Relaxed structures from a DFT study of SiH3 adsorbed on Si0.5Ge0.5(100)-(2×1), with one H on each dimer atom

They can include metastable forms and reference structures, such as a clean host or a free molecule. Learned potentials proposed many of the starting structures, and made any amorphous part.

A slab (Ge28H27Si29, net moment 1 μB), relaxed in r2SCAN+rVV10 with the first 32 atoms held:
84
Lattice="11.0667 0 0 0 11.0667 0 0 0 28" pbc="T T F"
H 3.598 0.842 5.015
H 9.121 0.841 5.006
H 4.704 1.916 5.021
H 10.257 1.954 5.036
H 0.807 3.582 5.037
H 6.372 3.599 5.017
H 1.93 4.685 5.029
H 7.483 4.721 5.046
H 9.133 6.326 5.044
H 3.584 6.371 5
H 4.724 7.489 5.036
H 10.237 7.505 5.044
H 0.831 9.102 5.049
H 6.342 9.119 5.042
H 1.928 10.234 5.017
H 7.467 10.225 5.018
Ge 2.767 0 5.959
Ge 8.3 0 5.959
Si 0 2.767 5.959
Ge 5.533 2.767 5.959
Ge 2.767 5.533 5.959
Si 8.3 5.533 5.959
Si 0 8.3 5.959
Si 5.533 8.3 5.959
Si 1.383 1.383 7.343
Ge 6.917 1.383 7.343
Si 4.15 4.15 7.343
Ge 9.683 4.15 7.343
Si 1.383 6.917 7.343
Si 6.917 6.917 7.343
Ge 4.15 9.683 7.343
Ge 9.683 9.683 7.343
Si 2.74 2.801 8.672
Si 0.034 5.518 8.704
Ge 5.53 5.537 8.723
Ge 2.755 8.278 8.742
Si 8.265 8.286 8.687
Si 5.543 11.062 8.713
Ge 11.065 0.045 8.759
Ge 8.335 2.739 8.788
Ge 4.14 1.408 10.021
Ge 9.641 6.879 10.027
Si 1.37 4.129 10.096
Si 6.935 4.165 10.057
Si 1.397 9.703 10.055
Ge 6.902 9.661 10.127
Si 9.717 1.397 10.232
Ge 4.159 6.921 10.228
Ge 5.573 2.811 11.418
Si 8.242 5.511 11.415
Ge 11.053 8.32 11.362
Si 2.773 11.062 11.356
Si 0.069 2.768 11.549
Ge 2.707 5.476 11.591
Si 5.548 8.331 11.617
Ge 8.339 11.021 11.6
Si 1.464 1.292 12.818
Ge 9.675 4.223 12.849
Si 4.081 9.776 12.834
Ge 6.839 1.383 12.924
Si 6.961 6.871 12.859
Ge 1.288 6.982 12.922
Si 9.781 9.604 12.906
Ge 4.202 4.099 12.954
Si 4.988 0.451 14.118
Si 10.528 6.053 14.139
Ge 8.799 7.786 14.125
Ge 2.259 8.879 14.114
Si 0.505 10.598 14.062
Ge 3.259 2.183 14.151
Ge 8.235 2.855 14.235
Si 5.473 5.672 14.242
H 4.455 6.703 14.631
H 9.069 2.068 15.275
H 5.344 0.04 15.508
H 10.866 5.657 15.538
H 0.162 11.005 15.457
H 2.83 2.514 15.589
H 8.391 8.163 15.558
H 2.651 8.546 15.562
Si 6.318 4.858 16.278
H 6.038 3.407 16.446
H 7.777 5.099 16.427
H 5.623 5.584 17.379

A slab (Ge28H27Si29, net moment 1 μB), relaxed in r2SCAN+rVV10 with the first 32 atoms held:
84
Lattice="11.0667 0 0 0 11.0667 0 0 0 28" pbc="T T F"
H 3.598 0.842 5.015
H 9.121 0.841 5.006
H 4.704 1.916 5.021
H 10.257 1.954 5.036
H 0.807 3.582 5.037
H 6.372 3.599 5.017
H 1.93 4.685 5.029
H 7.483 4.721 5.046
H 9.133 6.326 5.044
H 3.584 6.371 5
H 4.724 7.489 5.036
H 10.237 7.505 5.044
H 0.831 9.102 5.049
H 6.342 9.119 5.042
H 1.928 10.234 5.017
H 7.467 10.225 5.018
Ge 2.767 0 5.959
Ge 8.3 0 5.959
Si 0 2.767 5.959
Ge 5.533 2.767 5.959
Ge 2.767 5.533 5.959
Si 8.3 5.533 5.959
Si 0 8.3 5.959
Si 5.533 8.3 5.959
Si 1.383 1.383 7.343
Ge 6.917 1.383 7.343
Si 4.15 4.15 7.343
Ge 9.683 4.15 7.343
Si 1.383 6.917 7.343
Si 6.917 6.917 7.343
Ge 4.15 9.683 7.343
Ge 9.683 9.683 7.343
Si 2.73 2.79 8.674
Si 0.044 5.528 8.703
Ge 5.533 5.535 8.72
Ge 2.756 8.276 8.743
Si 8.275 8.296 8.685
Si 5.532 11.053 8.715
Ge 11.061 0.049 8.763
Ge 8.333 2.741 8.787
Ge 4.094 1.364 10.026
Ge 9.688 6.926 10.025
Si 1.363 4.121 10.096
Si 6.935 4.166 10.058
Si 1.397 9.704 10.054
Ge 6.909 9.668 10.124
Si 9.712 1.4 10.234
Ge 4.164 6.919 10.225
Ge 5.535 2.774 11.363
Si 8.286 5.548 11.358
Ge 0.021 8.367 11.421
Si 2.731 11.023 11.414
Si 0.046 2.785 11.56
Ge 2.725 5.458 11.581
Si 5.574 8.311 11.608
Ge 8.312 11.047 11.607
Si 1.43 1.315 12.839
Ge 9.634 4.24 12.849
Si 6.996 6.842 12.84
Si 4.135 9.76 12.832
Ge 6.829 1.438 12.928
Ge 4.223 4.075 12.939
Ge 1.298 6.94 12.922
Si 9.747 9.64 12.921
Si 4.999 0.464 14.117
Ge 3.257 2.183 14.149
Si 6.058 5.084 14.103
Si 10.52 6.05 14.143
Ge 8.798 7.789 14.126
Si 10.991 0.107 14.2
Ge 7.772 3.33 14.151
Ge 2.727 8.417 14.183
H 9.976 1.138 14.599
H 3.519 7.674 15.281
H 5.35 0.052 15.508
H 5.714 5.493 15.496
H 10.86 5.654 15.54
H 2.848 2.535 15.589
H 8.174 2.994 15.596
H 8.37 8.147 15.558
Si 0.788 10.373 16.235
H 0.519 8.921 16.412
H 2.247 10.623 16.376
H 0.096 0.034 17.336

A slab (Ge28H27Si29, net moment 1 μB), relaxed in r2SCAN+rVV10 with the first 32 atoms held:
84
Lattice="11.0667 0 0 0 11.0667 0 0 0 28" pbc="T T F"
H 3.598 0.842 5.015
H 9.121 0.841 5.006
H 4.704 1.916 5.021
H 10.257 1.954 5.036
H 0.807 3.582 5.037
H 6.372 3.599 5.017
H 1.93 4.685 5.029
H 7.483 4.721 5.046
H 9.133 6.326 5.044
H 3.584 6.371 5
H 4.724 7.489 5.036
H 10.237 7.505 5.044
H 0.831 9.102 5.049
H 6.342 9.119 5.042
H 1.928 10.234 5.017
H 7.467 10.225 5.018
Ge 2.767 0 5.959
Ge 8.3 0 5.959
Si 0 2.767 5.959
Ge 5.533 2.767 5.959
Ge 2.767 5.533 5.959
Si 8.3 5.533 5.959
Si 0 8.3 5.959
Si 5.533 8.3 5.959
Si 1.383 1.383 7.343
Ge 6.917 1.383 7.343
Si 4.15 4.15 7.343
Ge 9.683 4.15 7.343
Si 1.383 6.917 7.343
Si 6.917 6.917 7.343
Ge 4.15 9.683 7.343
Ge 9.683 9.683 7.343
Si 2.731 2.789 8.676
Si 0.046 5.527 8.701
Ge 5.532 5.535 8.721
Ge 2.757 8.275 8.745
Si 8.276 8.295 8.687
Si 5.534 11.052 8.713
Ge 11.06 0.049 8.761
Ge 8.332 2.741 8.787
Ge 4.098 1.359 10.027
Ge 9.691 6.922 10.024
Si 1.369 4.129 10.095
Si 6.934 4.166 10.059
Si 1.395 9.704 10.052
Ge 6.903 9.661 10.124
Si 9.712 1.401 10.233
Ge 4.163 6.916 10.228
Ge 5.53 2.777 11.364
Si 8.283 5.549 11.359
Ge 0.024 8.364 11.419
Si 2.732 11.017 11.415
Si 0.041 2.796 11.55
Ge 2.713 5.467 11.589
Si 5.566 8.317 11.613
Ge 8.303 11.054 11.601
Si 1.439 1.332 12.822
Ge 9.637 4.245 12.848
Si 6.99 6.841 12.842
Si 4.116 9.743 12.849
Ge 6.822 1.437 12.925
Ge 4.221 4.079 12.943
Ge 1.312 6.959 12.933
Si 9.729 9.625 12.909
Si 4.993 0.457 14.115
Ge 7.782 3.319 14.148
Si 6.067 5.072 14.106
Si 10.529 6.055 14.14
Ge 8.794 7.78 14.13
Si 0.075 11.019 14.104
Ge 3.258 2.183 14.151
Ge 2.888 8.254 14.263
H 3.944 7.206 14.686
H 10.478 0.667 15.237
H 5.349 0.055 15.508
H 5.739 5.469 15.506
H 10.86 5.654 15.54
H 2.837 2.526 15.588
H 8.189 2.975 15.59
H 8.369 8.149 15.559
Si 2.017 9.143 16.294
H 0.563 8.863 16.419
H 2.251 10.606 16.404
H 2.718 8.473 17.424

A slab (Ge28H27Si29, net moment 1 μB), relaxed in r2SCAN+rVV10 with the first 32 atoms held:
84
Lattice="11.0667 0 0 0 11.0667 0 0 0 28" pbc="T T F"
H 3.598 0.842 5.015
H 9.121 0.841 5.006
H 4.704 1.916 5.021
H 10.257 1.954 5.036
H 0.807 3.582 5.037
H 6.372 3.599 5.017
H 1.93 4.685 5.029
H 7.483 4.721 5.046
H 9.133 6.326 5.044
H 3.584 6.371 5
H 4.724 7.489 5.036
H 10.237 7.505 5.044
H 0.831 9.102 5.049
H 6.342 9.119 5.042
H 1.928 10.234 5.017
H 7.467 10.225 5.018
Ge 2.767 0 5.959
Ge 8.3 0 5.959
Si 0 2.767 5.959
Ge 5.533 2.767 5.959
Ge 2.767 5.533 5.959
Si 8.3 5.533 5.959
Si 0 8.3 5.959
Si 5.533 8.3 5.959
Si 1.383 1.383 7.343
Ge 6.917 1.383 7.343
Si 4.15 4.15 7.343
Ge 9.683 4.15 7.343
Si 1.383 6.917 7.343
Si 6.917 6.917 7.343
Ge 4.15 9.683 7.343
Ge 9.683 9.683 7.343
Si 2.725 2.806 8.674
Si 0.049 5.512 8.703
Ge 5.534 5.533 8.722
Ge 2.754 8.278 8.742
Si 8.258 8.303 8.687
Si 5.55 11.048 8.715
Ge 11.064 0.046 8.759
Ge 8.333 2.74 8.788
Ge 4.118 1.383 9.988
Ge 9.664 6.899 9.987
Si 1.365 4.124 10.132
Si 6.936 4.163 10.062
Si 1.396 9.703 10.054
Si 9.717 1.398 10.231
Ge 4.164 6.919 10.221
Ge 6.907 9.668 10.166
Ge 5.535 2.784 11.372
Si 8.272 5.546 11.363
Ge 11.053 8.326 11.357
Si 2.766 11.057 11.356
Si 0.039 2.761 11.584
Ge 2.725 5.488 11.607
Si 5.54 8.31 11.636
Ge 8.345 11.056 11.636
Si 1.459 1.284 12.83
Si 6.985 6.848 12.845
Si 4.083 9.774 12.831
Ge 6.835 1.43 12.936
Ge 9.635 4.234 12.852
Ge 1.285 6.982 12.914
Si 9.784 9.605 12.913
Ge 4.215 4.08 12.95
Si 4.994 0.453 14.107
Ge 3.26 2.175 14.149
Si 6.048 5.093 14.108
Si 10.526 6.053 14.127
Ge 8.8 7.782 14.121
Ge 2.276 8.861 14.111
Si 0.524 10.572 14.067
Ge 7.765 3.333 14.16
H 10.913 2.668 15.347
H 5.347 0.037 15.496
H 5.702 5.507 15.5
H 10.876 5.663 15.524
H 0.2 10.95 15.474
H 2.839 2.514 15.588
H 8.381 8.153 15.551
H 2.671 8.521 15.557
H 9.226 1.338 16.473
Si 10.272 2.373 16.653
H 9.665 3.612 17.194
H 0.238 1.872 17.594

A slab (Ge28H27Si29, net moment 1 μB), relaxed in r2SCAN+rVV10 with the first 32 atoms held:
84
Lattice="11.0667 0 0 0 11.0667 0 0 0 28" pbc="T T F"
H 3.598 0.842 5.015
H 9.121 0.841 5.006
H 4.704 1.916 5.021
H 10.257 1.954 5.036
H 0.807 3.582 5.037
H 6.372 3.599 5.017
H 1.93 4.685 5.029
H 7.483 4.721 5.046
H 9.133 6.326 5.044
H 3.584 6.371 5
H 4.724 7.489 5.036
H 10.237 7.505 5.044
H 0.831 9.102 5.049
H 6.342 9.119 5.042
H 1.928 10.234 5.017
H 7.467 10.225 5.018
Ge 2.767 0 5.959
Ge 8.3 0 5.959
Si 0 2.767 5.959
Ge 5.533 2.767 5.959
Ge 2.767 5.533 5.959
Si 8.3 5.533 5.959
Si 0 8.3 5.959
Si 5.533 8.3 5.959
Si 1.383 1.383 7.343
Ge 6.917 1.383 7.343
Si 4.15 4.15 7.343
Ge 9.683 4.15 7.343
Si 1.383 6.917 7.343
Si 6.917 6.917 7.343
Ge 4.15 9.683 7.343
Ge 9.683 9.683 7.343
Si 2.724 2.807 8.675
Si 0.049 5.513 8.703
Ge 5.535 5.534 8.721
Ge 2.753 8.278 8.741
Si 8.258 8.303 8.69
Si 5.55 11.046 8.714
Ge 11.064 0.044 8.76
Ge 8.333 2.741 8.786
Ge 4.118 1.382 9.983
Ge 9.663 6.9 9.989
Si 1.367 4.128 10.134
Si 6.935 4.163 10.061
Si 1.397 9.703 10.058
Si 9.714 1.397 10.226
Ge 4.166 6.923 10.219
Ge 6.905 9.666 10.171
Ge 5.536 2.773 11.36
Si 8.284 5.543 11.363
Ge 11.053 8.318 11.367
Si 2.771 11.056 11.357
Si 0.035 2.76 11.575
Ge 2.734 5.495 11.607
Si 5.537 8.31 11.646
Ge 8.336 11.061 11.635
Si 1.455 1.288 12.816
Si 6.985 6.84 12.848
Si 4.081 9.779 12.846
Ge 6.826 1.44 12.934
Ge 4.227 4.08 12.935
Ge 9.635 4.228 12.851
Ge 1.297 6.985 12.929
Si 9.777 9.616 12.913
Si 4.979 0.477 14.107
Ge 3.247 2.194 14.133
Si 6.062 5.072 14.109
Si 10.541 6.035 14.129
Ge 8.817 7.767 14.1
Ge 2.264 8.879 14.128
Si 0.51 10.594 14.07
Ge 7.776 3.323 14.16
H 5.725 8.412 15.356
H 5.309 0.099 15.512
H 5.708 5.471 15.503
H 10.879 5.637 15.526
H 0.165 11.008 15.462
H 2.824 2.536 15.57
H 8.181 2.981 15.603
H 2.659 8.54 15.575
H 7.408 9.76 16.467
Si 6.388 8.7 16.653
H 7.031 7.465 17.162
H 5.364 9.165 17.622
